Relaxed structures from a DFT study of these cases:
- the sublimation Al2(dmap)2(Me)4(s) → Al2(dmap)2(Me)4(g); molecular crystal, 4 formula units per primitive cell, hypothetical packing copied from the In analogue, an ordered model of a disordered crystal
- the sublimation 1/2 Al2(dmap)2(Me)4(s) → AlC7H18NO(g); molecular crystal, 4 formula units per primitive cell, hypothetical packing copied from the In analogue, an ordered model of a disordered crystal
- solid Al2(dmap)2(Me)4; molecular crystal, 4 formula units per primitive cell, hypothetical packing copied from the In analogue, an ordered model of a disordered crystal
- gaseous Al2(dmap)2(Me)4; 4 formula units per primitive cell, hypothetical packing copied from the In analogue, an ordered model of a disordered crystal
- gaseous AlC7H18NO, the monomer of Al2(dmap)2(Me)4; 4 formula units per primitive cell, hypothetical packing copied from the In analogue, an ordered model of a disordered crystal

They can include metastable forms, forms that only their symmetry keeps from distorting, and reference structures, such as a clean host or a free molecule. Many lattices were held, and may come from another functional.

The crystal (AlC7H18NO), relaxed in rev-vdW-DF2 with the lattice free:
{"group": "P2_1/c", "cell": {"a": 15.325, "b": 7.653, "c": 20.79, "beta": 128.76}, "sites": [["Al", "4e", 0.0516, 0.0315, 0.458], ["Al", "4e", 0.4133, 0.5043, 0.9075], ["C", "4e", 0.0224, 0.6536, 0.8791], ["C", "4e", 0.0512, 0.1431, 0.8577], ["C", "4e", 0.0923, 0.6507, 0.6264], ["C", "4e", 0.1086, 0.6735, 0.2295], ["C", "4e", 0.1482, 0.7276, 0.104], ["C", "4e", 0.2007, 0.149, 0.532], ["C", "4e", 0.2039, 0.6681, 0.5765], ["C", "4e", 0.2691, 0.1037, 0.3679], ["C", "4e", 0.3254, 0.6377, 0.4582], ["C", "4e", 0.3335, 0.221, 0.7603], ["C", "4e", 0.398, 0.7268, 0.0253], ["C", "4e", 0.4194, 0.7092, 0.851], ["C", "4e", 0.4862, 0.6814, 0.6065], ["C", "4e", 0.4899, 0.1078, 0.2972], ["H", "4e", 0.0079, 0.0343, 0.8129], ["H", "4e", 0.032, 0.5679, 0.5722], ["H", "4e", 0.0458, 0.6132, 0.8406], ["H", "4e", 0.0621, 0.6006, 0.2448], ["H", "4e", 0.0665, 0.1936, 0.6641], ["H", "4e", 0.0704, 0.727, 0.4116], ["H", "4e", 0.0969, 0.222, 0.8433], ["H", "4e", 0.1114, 0.0883, 0.9199], ["H", "4e", 0.1434, 0.5804, 0.5251], ["H", "4e", 0.1539, 0.5636, 0.6787], ["H", "4e", 0.1552, 0.7188, 0.7743], ["H", "4e", 0.1686, 0.5844, 0.2342], ["H", "4e", 0.1966, 0.2234, 0.055], ["H", "4e", 0.2046, 0.1143, 0.3003], ["H", "4e", 0.2134, 0.6483, 0.1585], ["H", "4e", 0.2309, 0.0303, 0.3905], ["H", "4e", 0.2397, 0.7451, 0.0563], ["H", "4e", 0.2408, 0.1724, 0.5034], ["H", "4e", 0.2594, 0.0686, 0.5876], ["H", "4e", 0.2604, 0.6995, 0.3987], ["H", "4e", 0.2719, 0.5876, 0.628], ["H", "4e", 0.275, 0.1828, 0.2129], ["H", "4e", 0.2834, 0.2377, 0.3929], ["H", "4e", 0.2837, 0.5556, 0.4754], ["H", "4e", 0.2935, 0.1573, 0.7832], ["H", "4e", 0.3435, 0.6438, 0.0307], ["H", "4e", 0.3515, 0.1214, 0.7312], ["H", "4e", 0.3706, 0.6908, 0.7839], ["H", "4e", 0.3767, 0.5517, 0.4513], ["H", "4e", 0.3855, 0.673, 0.3588], ["H", "4e", 0.4309, 0.016, 0.2477], ["H", "4e", 0.4354, 0.5341, 0.1537], ["H", "4e", 0.4474, 0.5966, 0.6258], ["H", "4e", 0.4648, 0.0964, 0.9031], ["H", "4e", 0.4861, 0.7071, 0.228], ["H", "4e", 0.494, 0.2413, 0.6238], ["N", "4e", 0.0297, 0.7455, 0.1453], ["N", "4e", 0.4367, 0.1908, 0.3289], ["O", "4e", 0.0626, 0.6135, 0.0414], ["O", "4e", 0.4571, 0.615, 0.009]]}

A free molecule (2 Al, 14 C, 36 H, 2 N and 2 O atoms), relaxed in rev-vdW-DF2:
56
pbc="F F F"
H 0.119 -2.451 -2.647
H 1.402 -3.639 -2.307
H 1.827 -1.934 -2.637
H -0.119 2.451 2.647
H -1.402 3.639 2.307
H -1.827 1.934 2.637
H 0.292 -3.033 -0.212
H -0.292 3.033 0.212
H 4.278 -2.635 1.932
H 3.521 -1.405 2.996
H 4.077 -0.94 1.367
H 2.323 -4.071 2.114
H 0.685 -3.38 1.858
H 1.645 -2.865 3.259
H -4.278 2.635 -1.932
H -3.521 1.405 -2.996
H -4.077 0.94 -1.367
H -2.323 4.071 -2.114
H -0.685 3.38 -1.858
H -1.645 2.865 -3.259
H 2.782 -3.453 -0.128
H 3.046 -1.719 -0.504
H -2.782 3.453 0.128
H -3.046 1.719 0.504
H 3.035 1.036 0.482
H 2.935 1.104 2.252
H 1.971 2.205 1.26
H -0.791 -1.623 2.674
H -0.866 0.046 3.232
H 0.487 -0.977 3.719
H 0.791 1.623 -2.674
H 0.866 -0.046 -3.232
H -0.487 0.977 -3.719
H -3.035 -1.036 -0.482
H -2.935 -1.104 -2.252
H -1.971 -2.205 -1.26
O 0.53 -0.987 -0.377
O -0.53 0.987 0.377
C 1.091 -2.593 -2.154
C -1.091 2.593 2.154
C 0.998 -2.305 -0.662
C -0.998 2.305 0.662
C 3.618 -1.744 1.955
C 1.702 -3.156 2.203
C -3.618 1.744 -1.955
C -1.702 3.156 -2.203
C 2.367 -2.43 -0.003
C -2.367 2.43 0.003
C 2.334 1.164 1.328
C -0.172 -0.728 2.869
C 0.172 0.728 -2.869
C -2.334 -1.164 -1.328
N 2.285 -2.055 1.418
N -2.285 2.055 -1.418
Al 0.818 -0.124 1.252
Al -0.818 0.124 -1.252

A free molecule (2 Al, 14 C, 36 H, 2 N and 2 O atoms), relaxed in rev-vdW-DF2:
56
pbc="F F F"
H 3.561 -0.662 -0.926
H 2.934 -2.151 -0.166
H 4.326 -1.307 0.556
H -2.663 2.372 -0.306
H -4.084 1.596 -1.047
H -3.54 1.095 0.58
H 2.305 -0.847 1.872
H -2.067 0.698 -2.089
H 3.384 3.534 2.263
H 1.637 3.942 2.221
H 2.505 3.62 0.697
H 2.99 1.624 3.745
H 1.64 0.496 3.38
H 1.285 2.184 3.795
H -3.618 -3.57 -1.689
H -1.906 -4.106 -1.699
H -2.613 -3.443 -0.203
H -3.169 -2.091 -3.56
H -1.8 -0.932 -3.479
H -1.47 -2.674 -3.571
H 3.99 1.003 1.688
H 3.219 1.524 0.154
H -3.99 -0.91 -1.674
H -3.267 -1.271 -0.073
H 0.161 3.856 -0.183
H -0.502 2.796 -1.435
H 1.236 2.839 -1.16
H -0.838 0.663 3.019
H -2.074 1.548 2.128
H -0.763 2.431 2.912
H 0.546 -0.631 -3.131
H 1.975 -1.311 -2.36
H 0.719 -2.388 -2.976
H -0.86 -2.762 1.347
H -0.147 -3.851 0.142
H 0.892 -2.889 1.2
O 1.155 -0.125 0.314
O -1.098 0.139 -0.352
C 3.367 -1.161 0.036
C -3.2 1.419 -0.414
C 2.438 -0.323 0.903
C -2.316 0.362 -1.061
C 2.421 3.331 1.751
C 1.992 1.53 3.272
C -2.602 -3.356 -1.296
C -2.15 -1.92 -3.155
C 3.027 1.064 1.138
C -3.034 -0.982 -1.112
C 0.261 2.855 -0.638
C -0.993 1.518 2.335
C 0.885 -1.432 -2.449
C -0.042 -2.857 0.609
N 2.055 1.91 1.85
N -2.153 -2.013 -1.686
Al 0.064 1.353 0.655
Al -0.009 -1.338 -0.674

A free molecule (1 Al, 7 C, 18 H, 1 N and 1 O atoms), relaxed in rev-vdW-DF2:
28
pbc="F F F"
H -2.849 2.584 0.801
H -2.637 1.624 2.293
H -3.178 0.833 0.775
H -0.449 2.162 1.23
H 1.13 -2.052 1.901
H 1.804 -2.147 0.241
H 0.065 -2.457 0.51
H 1.996 0.262 2.101
H 1.604 1.45 0.811
H 2.683 0.08 0.449
H -0.403 0.026 2.429
H -1.365 -0.763 1.135
H -1.704 -1.877 -1.317
H -0.269 -2.356 -2.255
H -1.458 -1.249 -2.947
H 2.154 1.533 -1.905
H 1.415 0.878 -3.373
H 2.43 -0.161 -2.375
O -0.931 1.354 -0.613
C -2.523 1.612 1.196
C -1.077 1.355 0.786
C 0.924 -1.856 0.833
C 1.8 0.392 1.021
C -0.594 -0.002 1.339
C -0.93 -1.505 -2.012
C 1.667 0.637 -2.326
N 0.636 -0.425 0.607
Al 0.056 0.071 -1.336
